Relaxed structures from a DFT study of an adatom of Se on free-standing monolayer 1T-HfSe2

They can include metastable forms and reference structures, such as a clean host or a free molecule. Learned potentials proposed many of the starting structures, and made any amorphous part.

A slab (Hf36Se73, charge -1, net moment 1 μB), relaxed in HSE06:
109
Lattice="22.623 0 0 -11.3115 19.5921 0 0 0 19" pbc="T T F"
Se 9.426 7.602 7.305
Se 7.519 10.897 7.337
Se 11.333 10.897 7.336
Se 3.774 4.346 7.447
Se 7.531 4.308 7.382
Se 11.322 4.308 7.381
Se 15.08 4.345 7.447
Se 5.63 7.618 7.352
Se 13.223 7.617 7.351
Se 3.727 10.913 7.418
Se 15.126 10.913 7.416
Se 9.426 14.132 7.389
Se 5.591 1.029 7.543
Se 9.427 1.031 7.472
Se 13.262 1.028 7.544
Se 1.816 7.592 7.483
Se 17.038 7.592 7.481
Se -3.742 10.893 7.494
Se -0.027 10.893 7.495
Se -5.64 14.189 7.515
Se -1.885 14.163 7.518
Se 1.87 14.189 7.518
Se 5.634 14.235 7.497
Se 13.218 14.235 7.495
Se -3.787 17.397 7.542
Se 0.017 17.397 7.543
Se -1.885 7.577 7.581
Se -7.579 17.444 7.639
Se 3.808 17.444 7.641
Se 1.712 0.983 7.839
Se 17.141 0.982 7.84
Se -0.164 4.246 7.774
Se 19.017 4.245 7.774
Se 7.532 17.618 7.812
Se 11.319 17.618 7.811
Se 20.737 1.045 8.108
Hf 9.427 3.259 8.948
Hf 7.542 6.526 8.879
Hf 11.312 6.526 8.878
Hf 5.647 9.785 8.9
Hf 9.427 9.785 8.857
Hf 13.206 9.785 8.899
Hf 1.917 3.282 9.045
Hf 5.665 3.261 9.009
Hf 13.188 3.261 9.008
Hf 16.936 3.281 9.046
Hf 3.768 6.534 8.973
Hf 15.086 6.533 8.971
Hf -5.647 9.79 9.005
Hf 1.877 9.79 9.007
Hf 7.521 13.031 8.954
Hf 11.331 13.031 8.954
Hf -7.537 13.065 9.017
Hf 3.766 13.065 9.019
Hf 9.425 16.235 8.953
Hf -1.885 9.774 9.083
Hf -3.769 13.061 9.068
Hf -0.001 13.06 9.07
Hf -5.675 16.337 9.134
Hf -1.886 16.327 9.098
Hf 1.903 16.337 9.136
Hf -3.779 19.588 9.068
Hf 0.008 19.588 9.069
Hf 3.739 0.024 9.226
Hf 15.113 0.023 9.227
Hf 0.007 6.496 9.155
Hf 18.846 6.496 9.154
Hf 5.688 16.328 9.198
Hf 13.163 16.328 9.195
Hf 20.737 3.161 9.728
Hf 18.956 0.028 9.824
Hf 22.521 0.029 9.822
Se 7.559 8.701 10.432
Se 11.295 8.701 10.431
Se 5.702 5.482 10.502
Se 9.427 5.472 10.455
Se 13.152 5.482 10.501
Se 3.813 8.73 10.515
Se 15.04 8.73 10.513
Se 5.669 11.922 10.513
Se 9.427 11.908 10.465
Se 13.184 11.922 10.511
Se 7.574 2.212 10.562
Se 11.28 2.213 10.563
Se 1.99 5.535 10.629
Se 16.863 5.535 10.628
Se -3.8 8.754 10.634
Se 0.029 8.753 10.635
Se -5.672 11.956 10.585
Se -1.886 11.977 10.626
Se 1.902 11.956 10.587
Se 7.558 15.085 10.61
Se 11.295 15.086 10.609
Se -1.885 18.516 10.633
Se 3.872 2.248 10.664
Se 14.981 2.248 10.665
Se -7.523 15.171 10.669
Se -3.76 15.22 10.652
Se -0.011 15.22 10.653
Se 3.752 15.171 10.672
Se -5.602 18.502 10.696
Se 1.831 18.502 10.698
Se -1.885 5.591 10.848
Se -9.308 18.413 10.918
Se 5.539 18.413 10.92
Se 0.397 2.488 10.984
Se 18.455 2.489 10.986
Se 9.428 17.861 11.018
Se 20.738 0.773 11.695

A slab (Hf36Se73, charge -2), relaxed in r2SCAN+rVV10:
109
Lattice="22.5286 0 0 -11.2643 19.5103 0 0 0 19" pbc="T T F"
Se 7.501 4.302 7.332
Se 11.277 4.302 7.332
Se 5.598 7.599 7.331
Se 9.389 7.59 7.271
Se 13.18 7.599 7.332
Se 7.485 10.868 7.331
Se 11.292 10.868 7.331
Se 9.389 1.027 7.415
Se 3.759 4.34 7.422
Se 15.018 4.34 7.422
Se 3.705 10.871 7.415
Se 15.072 10.871 7.415
Se 9.389 14.091 7.421
Se 5.562 1.025 7.499
Se 13.215 1.025 7.499
Se 1.79 7.559 7.498
Se 16.987 7.559 7.499
Se -3.72 10.838 7.502
Se -0.031 10.838 7.502
Se -5.618 14.124 7.502
Se -1.876 14.094 7.497
Se 1.866 14.124 7.502
Se 5.616 14.186 7.498
Se 13.161 14.186 7.498
Se -3.773 17.319 7.502
Se 0.022 17.319 7.502
Se -1.876 7.537 7.624
Se -7.554 17.371 7.623
Se 3.802 17.372 7.623
Se 1.691 0.979 7.839
Se 17.086 0.979 7.839
Se -0.186 4.23 7.839
Se 18.963 4.23 7.839
Se 7.512 17.562 7.839
Se 11.265 17.562 7.839
Se 20.653 1.087 8.195
Hf 7.511 6.506 8.834
Hf 11.268 6.506 8.834
Hf 9.389 9.76 8.834
Hf 9.388 3.251 8.889
Hf 5.631 9.759 8.888
Hf 13.146 9.759 8.888
Hf 7.5 0.003 9.015
Hf 11.277 0.003 9.015
Hf 1.905 3.271 9.022
Hf 5.635 3.253 8.961
Hf 13.142 3.252 8.961
Hf 16.872 3.27 9.022
Hf 3.756 6.508 8.96
Hf 15.022 6.507 8.961
Hf -5.625 9.748 9.015
Hf 1.873 9.748 9.014
Hf -7.513 13.019 9.015
Hf 3.761 13.019 9.015
Hf 7.508 13.009 8.96
Hf 11.269 13.01 8.96
Hf 9.388 16.229 9.021
Hf -1.876 9.73 9.107
Hf -3.756 13.009 9.058
Hf 0.004 13.009 9.057
Hf -5.657 16.277 9.107
Hf -1.876 16.263 9.058
Hf 1.905 16.277 9.107
Hf 3.716 0.035 9.201
Hf 15.06 0.035 9.202
Hf 0.009 6.457 9.201
Hf 18.769 6.457 9.202
Hf 5.681 16.28 9.201
Hf 13.096 16.28 9.201
Hf 18.895 0.072 9.93
Hf 22.411 0.072 9.93
Hf 20.653 3.117 9.929
Se 9.389 5.449 10.405
Se 7.534 8.661 10.405
Se 11.243 8.661 10.405
Se 7.555 2.206 10.506
Se 11.222 2.206 10.506
Se 5.696 5.459 10.467
Se 13.081 5.458 10.468
Se 3.809 8.694 10.505
Se 14.968 8.694 10.506
Se 5.643 11.87 10.505
Se 9.388 11.853 10.467
Se 13.134 11.87 10.505
Se 3.904 2.237 10.637
Se 14.873 2.237 10.637
Se 2.011 5.517 10.636
Se 16.766 5.517 10.637
Se -5.646 11.917 10.581
Se -1.876 11.943 10.622
Se 1.895 11.917 10.581
Se 7.495 15.016 10.636
Se 11.282 15.016 10.636
Se -3.738 15.168 10.622
Se -0.014 15.168 10.622
Se -1.876 18.448 10.581
Se -3.79 8.732 10.658
Se 0.039 8.732 10.657
Se -7.476 15.116 10.658
Se 3.725 15.116 10.657
Se -5.561 18.432 10.658
Se 1.81 18.432 10.658
Se -1.876 5.593 10.921
Se -9.238 18.344 10.921
Se 5.487 18.344 10.921
Se 0.534 2.479 11.022
Se 18.244 2.479 11.023
Se 9.389 17.814 11.022
Se 20.653 1.086 11.729

A slab (Hf36Se73, charge -2), relaxed in HSE06:
109
Lattice="22.623 0 0 -11.3115 19.5921 0 0 0 19" pbc="T T F"
Se 7.532 4.318 7.326
Se 11.322 4.318 7.327
Se 5.619 7.629 7.329
Se 9.427 7.619 7.267
Se 13.233 7.629 7.328
Se 7.514 10.912 7.329
Se 11.338 10.911 7.328
Se 9.427 1.028 7.411
Se 3.773 4.357 7.417
Se 15.084 4.353 7.421
Se 3.719 10.915 7.413
Se 15.135 10.915 7.412
Se 9.426 14.148 7.42
Se 5.584 1.024 7.495
Se 13.271 1.024 7.498
Se 1.794 7.588 7.498
Se 17.061 7.588 7.499
Se -3.736 10.881 7.502
Se -0.034 10.881 7.502
Se -1.884 14.15 7.497
Se -5.642 14.181 7.501
Se 1.872 14.182 7.503
Se 5.637 14.245 7.499
Se 13.216 14.245 7.497
Se -3.791 17.387 7.501
Se 0.021 17.387 7.502
Se -1.886 7.565 7.627
Se -7.588 17.441 7.625
Se 3.818 17.443 7.628
Se 1.693 0.978 7.842
Se -0.195 4.243 7.847
Se 7.542 17.639 7.849
Se 11.312 17.639 7.849
Se 17.162 0.978 7.853
Se 19.045 4.242 7.853
Se 20.736 1.089 8.207
Hf 7.54 6.53 8.831
Hf 11.314 6.53 8.832
Hf 9.427 9.799 8.832
Hf 9.426 3.262 8.884
Hf 5.652 9.797 8.887
Hf 13.2 9.798 8.886
Hf 7.53 0 9.013
Hf 11.323 0 9.014
Hf 1.907 3.279 9.025
Hf 5.655 3.262 8.953
Hf 13.197 3.262 8.954
Hf 16.946 3.278 9.037
Hf 3.768 6.531 8.959
Hf 15.086 6.531 8.956
Hf -5.65 9.786 9.014
Hf 1.879 9.786 9.014
Hf -7.546 13.072 9.013
Hf 3.776 13.072 9.015
Hf 7.538 13.063 8.958
Hf 11.315 13.064 8.956
Hf 9.426 16.3 9.03
Hf -1.885 9.767 9.109
Hf -3.772 13.061 9.058
Hf 0.002 13.061 9.06
Hf -5.682 16.342 9.108
Hf -1.885 16.329 9.058
Hf 1.911 16.342 9.111
Hf 3.728 0.032 9.203
Hf 15.125 0.032 9.209
Hf 0.006 6.48 9.206
Hf 18.847 6.479 9.21
Hf 5.704 16.348 9.208
Hf 13.149 16.348 9.207
Hf 18.976 0.072 9.947
Hf 22.501 0.071 9.94
Hf 20.738 3.125 9.944
Se 9.426 5.468 10.402
Se 7.564 8.694 10.403
Se 11.289 8.695 10.403
Se 7.584 2.214 10.501
Se 11.268 2.214 10.502
Se 5.718 5.476 10.464
Se 13.136 5.477 10.464
Se 3.824 8.728 10.504
Se 15.029 8.727 10.503
Se 5.665 11.917 10.504
Se 9.427 11.902 10.465
Se 13.188 11.917 10.503
Se 3.92 2.247 10.633
Se 14.931 2.247 10.639
Se 2.019 5.535 10.637
Se 16.831 5.539 10.64
Se -5.672 11.964 10.581
Se -1.885 11.992 10.624
Se 1.902 11.963 10.582
Se 7.528 15.075 10.638
Se 11.327 15.073 10.637
Se -3.754 15.229 10.623
Se -0.016 15.229 10.625
Se -1.886 18.523 10.58
Se -3.809 8.769 10.661
Se 0.039 8.768 10.66
Se -7.508 15.175 10.659
Se 3.738 15.175 10.661
Se -5.585 18.508 10.658
Se 1.814 18.507 10.661
Se -1.884 5.621 10.93
Se -9.271 18.416 10.926
Se 5.502 18.414 10.93
Se 0.535 2.483 11.028
Se 18.323 2.486 11.038
Se 9.431 17.89 11.031
Se 20.741 1.088 11.733

A slab (Hf36Se73, charge +2), relaxed in HSE06:
109
Lattice="22.623 0 0 -11.3115 19.5921 0 0 0 19" pbc="T T F"
Se 5.673 1.106 7.248
Se 9.43 1.108 7.228
Se 13.177 1.11 7.225
Se 16.889 1.157 7.202
Se 3.849 4.376 7.237
Se 11.288 4.381 7.249
Se 15.028 4.391 7.227
Se 18.76 4.397 7.202
Se -1.866 7.597 7.243
Se 13.166 7.636 7.249
Se 16.943 7.634 7.225
Se -3.753 10.873 7.213
Se 0.025 10.87 7.232
Se 15.071 10.88 7.229
Se -5.638 14.142 7.204
Se -1.855 14.139 7.206
Se 1.916 14.145 7.233
Se 9.451 14.079 7.239
Se 13.195 14.135 7.249
Se -7.526 17.413 7.224
Se -3.749 17.413 7.204
Se 0.024 17.414 7.214
Se 3.805 17.419 7.245
Se 7.543 4.374 7.278
Se 1.898 7.588 7.293
Se 5.657 7.617 7.303
Se 9.41 7.635 7.293
Se 3.794 10.877 7.282
Se 7.548 10.894 7.304
Se 11.3 10.882 7.279
Se 5.695 14.164 7.295
Se 1.827 1.046 7.364
Se 20.798 1.06 7.419
Se 0.002 4.25 7.383
Se 7.637 17.474 7.386
Se 11.324 17.495 7.365
Hf 18.686 0.152 8.738
Hf 2.108 3.311 8.725
Hf 20.529 3.343 8.737
Hf 9.503 16.12 8.728
Hf 15.009 0.001 8.793
Hf 9.447 3.27 8.818
Hf 13.152 3.284 8.805
Hf 16.842 3.344 8.814
Hf -0.01 6.523 8.839
Hf 11.3 6.544 8.841
Hf -3.803 6.602 8.792
Hf 15.049 6.57 8.805
Hf -5.65 9.819 8.771
Hf -1.871 9.802 8.781
Hf 1.879 9.8 8.812
Hf 13.208 9.785 8.819
Hf -7.496 13.051 8.773
Hf -3.74 13.057 8.76
Hf 0.015 13.059 8.786
Hf 3.769 13.074 8.813
Hf -9.357 16.276 8.797
Hf -5.612 16.308 8.762
Hf -1.861 16.312 8.761
Hf 1.893 16.321 8.782
Hf 5.663 16.349 8.841
Hf -7.457 19.567 8.797
Hf -3.734 19.568 8.772
Hf -0.012 19.585 8.771
Hf 5.754 3.257 8.866
Hf 7.556 6.539 8.872
Hf 3.797 6.582 8.884
Hf 5.66 9.8 8.857
Hf 9.432 9.788 8.873
Hf 7.515 13.022 8.886
Hf 11.373 12.99 8.867
Hf -11.213 19.542 9.028
Se -3.771 8.732 10.35
Se -5.628 11.98 10.336
Se -1.873 11.971 10.337
Se -7.492 15.223 10.348
Se -3.744 15.229 10.324
Se 0.013 15.237 10.337
Se -5.613 18.478 10.348
Se -1.873 18.486 10.336
Se 7.572 2.14 10.385
Se 3.798 2.164 10.375
Se 11.306 2.163 10.364
Se 15.039 2.191 10.359
Se 18.759 2.238 10.37
Se 1.888 5.37 10.379
Se 5.666 5.432 10.413
Se 9.437 5.431 10.402
Se -1.946 5.46 10.357
Se 13.192 5.451 10.372
Se 16.939 5.482 10.359
Se -0.005 8.702 10.371
Se 3.76 8.716 10.419
Se 7.54 8.714 10.424
Se 11.331 8.713 10.403
Se 15.098 8.728 10.364
Se 1.888 11.977 10.364
Se 5.648 11.986 10.42
Se 9.446 11.977 10.414
Se 13.249 11.973 10.386
Se 11.342 15.23 10.376
Se 3.778 15.255 10.373
Se 7.61 15.281 10.381
Se -9.294 18.434 10.417
Se 1.869 18.501 10.351
Se 5.615 18.557 10.358
Se -0.157 2.343 10.516
Se 9.209 18.565 10.516
Se 21.837 0.46 11.798

A slab (Hf36Se73, charge +2), relaxed in HSE06:
109
Lattice="22.623 0 0 -11.3115 19.5921 0 0 0 19" pbc="T T F"
Se 3.818 4.413 7.242
Se 15.021 4.413 7.245
Se -1.892 7.636 7.226
Se 1.898 7.628 7.25
Se -3.782 10.907 7.206
Se -0.003 10.907 7.204
Se 3.78 10.881 7.231
Se 15.06 10.881 7.233
Se 5.655 14.125 7.228
Se 9.42 14.087 7.232
Se 13.186 14.125 7.229
Se -5.669 14.174 7.216
Se -1.892 14.185 7.207
Se 1.886 14.175 7.215
Se 7.549 17.317 7.205
Se 11.291 17.317 7.205
Se -7.562 17.445 7.246
Se -3.783 17.448 7.235
Se 0 17.449 7.236
Se 3.779 17.446 7.247
Se 5.624 1.12 7.298
Se 9.42 1.117 7.287
Se 13.216 1.121 7.3
Se 7.529 4.359 7.31
Se 11.312 4.359 7.311
Se 5.664 7.613 7.284
Se 9.42 7.601 7.301
Se 13.177 7.614 7.286
Se 16.941 7.628 7.252
Se 7.542 10.853 7.255
Se 11.298 10.853 7.256
Se 1.787 1.144 7.384
Se 17.053 1.144 7.385
Se 20.732 1.161 7.425
Se -0.079 4.326 7.371
Se 18.918 4.327 7.37
Hf 2.024 3.436 8.729
Hf 16.816 3.436 8.73
Hf 7.577 19.378 8.74
Hf 11.264 19.377 8.74
Hf 15.094 -0.002 8.843
Hf -3.793 6.62 8.8
Hf 0.009 6.619 8.799
Hf -5.654 9.844 8.775
Hf -1.892 9.847 8.763
Hf 1.871 9.843 8.773
Hf 5.659 9.815 8.823
Hf 9.42 9.783 8.848
Hf 13.181 9.815 8.826
Hf 7.523 13.017 8.81
Hf 11.317 13.017 8.811
Hf -7.531 13.058 8.775
Hf -3.771 13.093 8.762
Hf -0.012 13.093 8.761
Hf 3.748 13.058 8.773
Hf 9.42 16.184 8.818
Hf -9.392 16.267 8.796
Hf -5.655 16.339 8.784
Hf -1.891 16.344 8.788
Hf 1.872 16.34 8.784
Hf 5.609 16.268 8.795
Hf -7.564 19.589 8.841
Hf -3.781 19.588 8.816
Hf -0.001 19.588 8.817
Hf 5.702 3.265 8.89
Hf 9.42 3.27 8.864
Hf 13.139 3.266 8.893
Hf 7.545 6.543 8.879
Hf 11.296 6.543 8.881
Hf 3.8 6.622 8.87
Hf 15.04 6.622 8.873
Hf -1.893 3.38 9.037
Se -0.012 8.762 10.349
Se -5.646 11.997 10.339
Se -1.891 12.004 10.324
Se 1.864 11.996 10.337
Se -3.777 15.253 10.339
Se -0.006 15.252 10.339
Se 3.697 2.217 10.383
Se 7.531 2.166 10.425
Se 11.308 2.165 10.426
Se 15.145 2.218 10.385
Se 9.419 5.442 10.432
Se 1.875 5.475 10.378
Se 5.639 5.46 10.418
Se 13.2 5.46 10.421
Se 16.965 5.475 10.38
Se -1.892 5.6 10.42
Se 7.524 8.726 10.408
Se 11.314 8.726 10.41
Se -3.77 8.762 10.351
Se 3.741 8.756 10.388
Se 15.098 8.757 10.391
Se 5.628 11.98 10.368
Se 9.419 11.968 10.378
Se 13.211 11.98 10.37
Se -7.531 15.23 10.353
Se 3.749 15.229 10.353
Se 7.519 15.198 10.363
Se 11.32 15.199 10.363
Se -9.452 18.445 10.36
Se 5.67 18.445 10.36
Se 9.42 18.396 10.372
Se -5.675 18.505 10.375
Se -1.892 18.506 10.368
Se 1.892 18.504 10.376
Se 0.059 1.958 10.522
Se 18.782 1.96 10.523
Se 20.732 2.366 11.796

A slab (Hf36Se73, charge +1, net moment 1 μB), relaxed in HSE06:
109
Lattice="22.623 0 0 -11.3115 19.5921 0 0 0 19" pbc="T T F"
Se 7.541 4.364 7.446
Se 5.646 1.071 7.476
Se 9.437 1.071 7.477
Se 3.784 4.361 7.487
Se 11.298 4.361 7.488
Se 1.857 7.615 7.531
Se 5.65 7.647 7.468
Se 9.433 7.647 7.468
Se 13.225 7.615 7.532
Se -3.771 10.852 7.539
Se -0.018 10.874 7.525
Se 3.764 10.913 7.508
Se 7.541 10.938 7.509
Se 11.319 10.913 7.51
Se 15.1 10.874 7.526
Se -5.656 14.134 7.507
Se -1.885 14.134 7.507
Se 1.893 14.172 7.543
Se 13.189 14.172 7.544
Se -7.565 17.398 7.533
Se -3.77 17.392 7.485
Se 0.024 17.398 7.533
Se 1.833 1.058 7.601
Se 13.249 1.058 7.602
Se -1.922 7.558 7.635
Se 17.004 7.557 7.636
Se 5.665 14.22 7.604
Se 9.418 14.219 7.605
Se 0.008 4.335 7.656
Se 15.075 4.336 7.657
Se 3.808 17.459 7.673
Se 11.274 17.458 7.673
Se 7.541 17.637 7.929
Se 17.095 1.078 7.977
Se 20.61 1.078 7.977
Se 18.852 4.203 7.962
Hf 5.682 3.266 9.015
Hf 9.4 3.266 9.016
Hf 7.541 6.547 9.01
Hf 5.66 9.815 9.044
Hf 9.422 9.815 9.045
Hf -3.77 19.579 9.021
Hf 1.981 3.271 9.101
Hf 13.101 3.271 9.102
Hf 3.796 6.551 9.051
Hf 11.287 6.551 9.052
Hf -5.654 9.79 9.113
Hf -1.886 9.79 9.112
Hf 1.903 9.821 9.064
Hf 13.18 9.821 9.066
Hf -3.77 13.055 9.072
Hf 0.001 13.055 9.077
Hf 3.782 13.087 9.103
Hf 7.541 13.075 9.126
Hf 11.3 13.087 9.104
Hf 15.081 13.055 9.078
Hf -5.655 16.315 9.058
Hf -1.886 16.315 9.057
Hf 1.887 16.311 9.147
Hf 13.195 16.312 9.147
Hf -7.52 19.576 9.073
Hf -0.021 19.576 9.074
Hf 0.041 6.577 9.178
Hf 15.041 6.576 9.179
Hf -1.691 3.31 9.35
Hf 18.853 6.521 9.296
Hf 5.688 16.357 9.257
Hf 9.394 16.356 9.257
Hf -11.277 19.565 9.289
Hf 3.735 19.565 9.29
Hf 16.773 3.309 9.351
Hf 18.853 0.184 9.873
Se 3.867 2.169 10.631
Se 7.541 2.167 10.583
Se 11.215 2.169 10.631
Se 5.685 5.444 10.582
Se 9.397 5.444 10.582
Se 3.791 8.716 10.611
Se 7.541 8.703 10.59
Se 11.291 8.716 10.612
Se 5.649 11.95 10.65
Se -5.653 11.981 10.645
Se -1.887 11.98 10.644
Se 1.875 11.961 10.64
Se 13.208 11.962 10.641
Se -3.77 15.229 10.623
Se -5.623 18.491 10.616
Se -1.917 18.491 10.616
Se 1.97 5.462 10.66
Se 13.112 5.462 10.661
Se -3.77 8.77 10.731
Se 0.03 8.752 10.68
Se 15.053 8.752 10.681
Se 9.433 11.95 10.65
Se -7.502 15.217 10.653
Se -0.038 15.217 10.652
Se 3.714 15.182 10.724
Se 11.368 15.182 10.724
Se -9.316 18.469 10.731
Se 1.775 18.469 10.731
Se 0.287 2.173 10.817
Se 14.795 2.173 10.818
Se -1.804 5.539 10.827
Se 16.887 5.539 10.828
Se 7.541 15.176 10.783
Se 5.491 18.368 10.96
Se 9.592 18.368 10.959
Se 17.678 2.025 11.554
Se 20.026 2.025 11.553

A slab (Hf36Se73, charge +1, net moment 1 μB), relaxed in HSE06:
109
Lattice="22.623 0 0 -11.3115 19.5921 0 0 0 19" pbc="T T F"
Se 9.423 1.098 7.227
Se -3.771 10.87 7.219
Se -0.007 10.877 7.227
Se 3.769 10.877 7.239
Se 7.537 10.875 7.243
Se 11.301 10.868 7.235
Se 15.075 10.865 7.218
Se -5.664 14.147 7.196
Se 5.658 14.148 7.244
Se 13.182 14.128 7.219
Se -1.888 14.152 7.196
Se 1.885 14.154 7.213
Se -7.565 17.427 7.229
Se -3.78 17.424 7.198
Se 0.002 17.424 7.209
Se 3.78 17.43 7.248
Se 5.625 1.103 7.251
Se 13.215 1.097 7.257
Se 17.011 1.108 7.345
Se 3.782 4.398 7.263
Se 7.529 4.358 7.252
Se 11.317 4.351 7.252
Se 15.094 4.355 7.293
Se -1.887 7.593 7.293
Se 1.873 7.604 7.294
Se 5.646 7.615 7.267
Se 9.421 7.609 7.252
Se 13.202 7.6 7.256
Se 16.974 7.594 7.279
Se 9.414 14.144 7.258
Se 7.55 17.412 7.302
Se 11.278 17.364 7.262
Se 1.803 1.128 7.393
Se -0.107 4.287 7.513
Se 18.959 4.286 7.508
Se 20.752 1.204 7.559
Hf 5.707 3.261 8.833
Hf 9.437 3.262 8.798
Hf 13.18 3.259 8.835
Hf 2.005 3.396 8.806
Hf 7.549 6.536 8.825
Hf 11.306 6.529 8.816
Hf -5.656 9.804 8.788
Hf -1.895 9.815 8.801
Hf 1.872 9.822 8.797
Hf 5.659 9.81 8.808
Hf 9.426 9.785 8.809
Hf 13.191 9.792 8.793
Hf 7.525 13.034 8.808
Hf 11.312 13.029 8.801
Hf 15.09 13.039 8.759
Hf -3.774 13.067 8.753
Hf -0.01 13.071 8.764
Hf 3.754 13.062 8.779
Hf -5.652 16.322 8.753
Hf -1.889 16.326 8.754
Hf 1.872 16.327 8.775
Hf 5.623 16.306 8.815
Hf 13.229 16.263 8.795
Hf 11.288 19.404 8.831
Hf -7.547 19.581 8.821
Hf -3.776 19.58 8.768
Hf -0.008 19.585 8.778
Hf 3.757 19.588 8.836
Hf 16.917 3.312 8.869
Hf -3.79 6.564 8.882
Hf -0.001 6.579 8.887
Hf 3.796 6.597 8.873
Hf 15.063 6.554 8.856
Hf 9.399 16.241 8.876
Hf 7.525 19.516 8.887
Hf -1.887 3.31 9.288
Se -5.654 11.99 10.328
Se -1.895 12.001 10.332
Se 1.869 11.996 10.344
Se 13.209 11.967 10.344
Se -7.518 15.215 10.333
Se -3.775 15.241 10.313
Se -0.017 15.243 10.325
Se -5.647 18.485 10.34
Se -1.896 18.495 10.326
Se 3.786 2.18 10.387
Se 7.547 2.156 10.363
Se 11.291 2.159 10.365
Se 15.041 2.166 10.411
Se 5.671 5.442 10.386
Se 9.426 5.431 10.37
Se 13.177 5.442 10.386
Se 1.917 5.471 10.439
Se 16.933 5.471 10.438
Se 3.764 8.748 10.39
Se 7.537 8.712 10.371
Se 11.312 8.708 10.363
Se 15.078 8.735 10.37
Se -3.786 8.773 10.388
Se 0 8.774 10.395
Se 5.637 11.975 10.363
Se 9.423 11.959 10.361
Se 3.74 15.227 10.353
Se 7.51 15.202 10.393
Se 11.331 15.196 10.371
Se -9.391 18.414 10.381
Se 9.427 18.437 10.449
Se 1.858 18.49 10.355
Se 5.611 18.45 10.413
Se -1.897 5.666 10.535
Se 18.613 2.041 10.586
Se 0.371 1.921 10.66
Se 21.059 2.527 11.804

A slab (Hf36Se73), relaxed in HSE06:
109
Lattice="22.623 0 0 -11.3115 19.5921 0 0 0 19" pbc="T T F"
Se 9.427 1.105 7.094
Se 13.207 1.089 7.079
Se 16.997 1.075 7.141
Se 15.094 4.348 7.088
Se 18.878 4.336 7.141
Se 11.302 4.364 7.095
Se -1.866 7.602 7.11
Se 1.881 7.605 7.145
Se 9.412 7.629 7.126
Se 13.184 7.624 7.096
Se 16.971 7.611 7.08
Se -3.768 10.882 7.073
Se 0.008 10.878 7.089
Se 3.772 10.885 7.119
Se 15.068 10.877 7.097
Se 1.896 14.147 7.089
Se -5.677 14.172 7.115
Se -1.887 14.151 7.07
Se 5.667 14.162 7.148
Se -3.8 17.422 7.114
Se 0.004 17.414 7.072
Se 3.796 17.408 7.111
Se 5.668 1.146 7.161
Se 0.023 4.321 7.215
Se 3.738 4.33 7.234
Se 7.515 4.364 7.151
Se 5.644 7.617 7.151
Se 7.538 10.898 7.152
Se 11.291 10.904 7.155
Se 13.153 14.11 7.165
Se 9.432 14.19 7.238
Se 7.581 17.411 7.218
Se -7.624 17.463 7.324
Se 1.759 1.007 7.516
Se 20.9 0.995 7.453
Se 11.319 17.565 7.518
Hf 11.335 0.002 8.627
Hf 13.202 3.265 8.636
Hf 15.086 6.527 8.637
Hf -5.646 9.775 8.629
Hf -1.888 9.797 8.642
Hf -3.765 13.06 8.629
Hf 0.001 13.061 8.635
Hf -1.881 16.324 8.628
Hf 1.884 16.329 8.643
Hf 7.597 -0.001 8.682
Hf 15.094 -0.001 8.661
Hf 9.441 3.272 8.672
Hf 16.963 3.268 8.68
Hf -3.763 6.521 8.661
Hf -0.018 6.532 8.722
Hf 3.75 6.546 8.719
Hf 7.545 6.55 8.699
Hf 11.318 6.528 8.666
Hf 1.877 9.8 8.673
Hf 5.642 9.805 8.688
Hf 9.412 9.784 8.701
Hf 13.198 9.78 8.675
Hf -7.511 13.014 8.685
Hf 3.764 13.067 8.674
Hf 7.518 13.072 8.722
Hf -5.654 16.326 8.726
Hf 5.646 16.342 8.725
Hf 18.86 0.018 8.763
Hf 3.898 0.136 8.751
Hf 5.683 3.328 8.778
Hf 20.726 3.25 8.761
Hf 11.271 13.007 8.783
Hf 13.143 16.148 8.753
Hf 1.866 3.284 8.855
Hf 9.401 16.335 8.859
Hf -11.259 19.563 9.446
Se 11.328 2.172 10.202
Se 15.06 2.182 10.214
Se 9.441 5.445 10.234
Se 13.204 5.438 10.203
Se 16.952 5.459 10.214
Se -3.776 8.724 10.201
Se -0.016 8.743 10.234
Se 11.316 8.693 10.236
Se 15.096 8.696 10.204
Se -5.625 11.946 10.207
Se -1.887 11.979 10.192
Se 1.864 11.985 10.218
Se -3.735 15.218 10.216
Se -0.006 15.238 10.191
Se 3.732 15.235 10.236
Se -1.847 18.492 10.205
Se 1.868 18.502 10.201
Se 7.59 2.178 10.254
Se 18.791 2.214 10.305
Se -1.923 5.511 10.276
Se 1.884 5.523 10.328
Se 5.666 5.486 10.296
Se 3.758 8.737 10.255
Se 7.531 8.713 10.261
Se 9.394 11.942 10.3
Se 13.221 11.93 10.258
Se 5.624 11.969 10.257
Se -7.485 15.137 10.278
Se 7.471 15.2 10.331
Se -5.539 18.507 10.276
Se 5.577 18.504 10.278
Se 3.826 2.207 10.384
Se 11.315 15.176 10.387
Se -0.063 2.45 10.491
Se -8.98 18.247 10.46
Se 9.159 18.424 10.493
Se -10.523 19.14 11.93
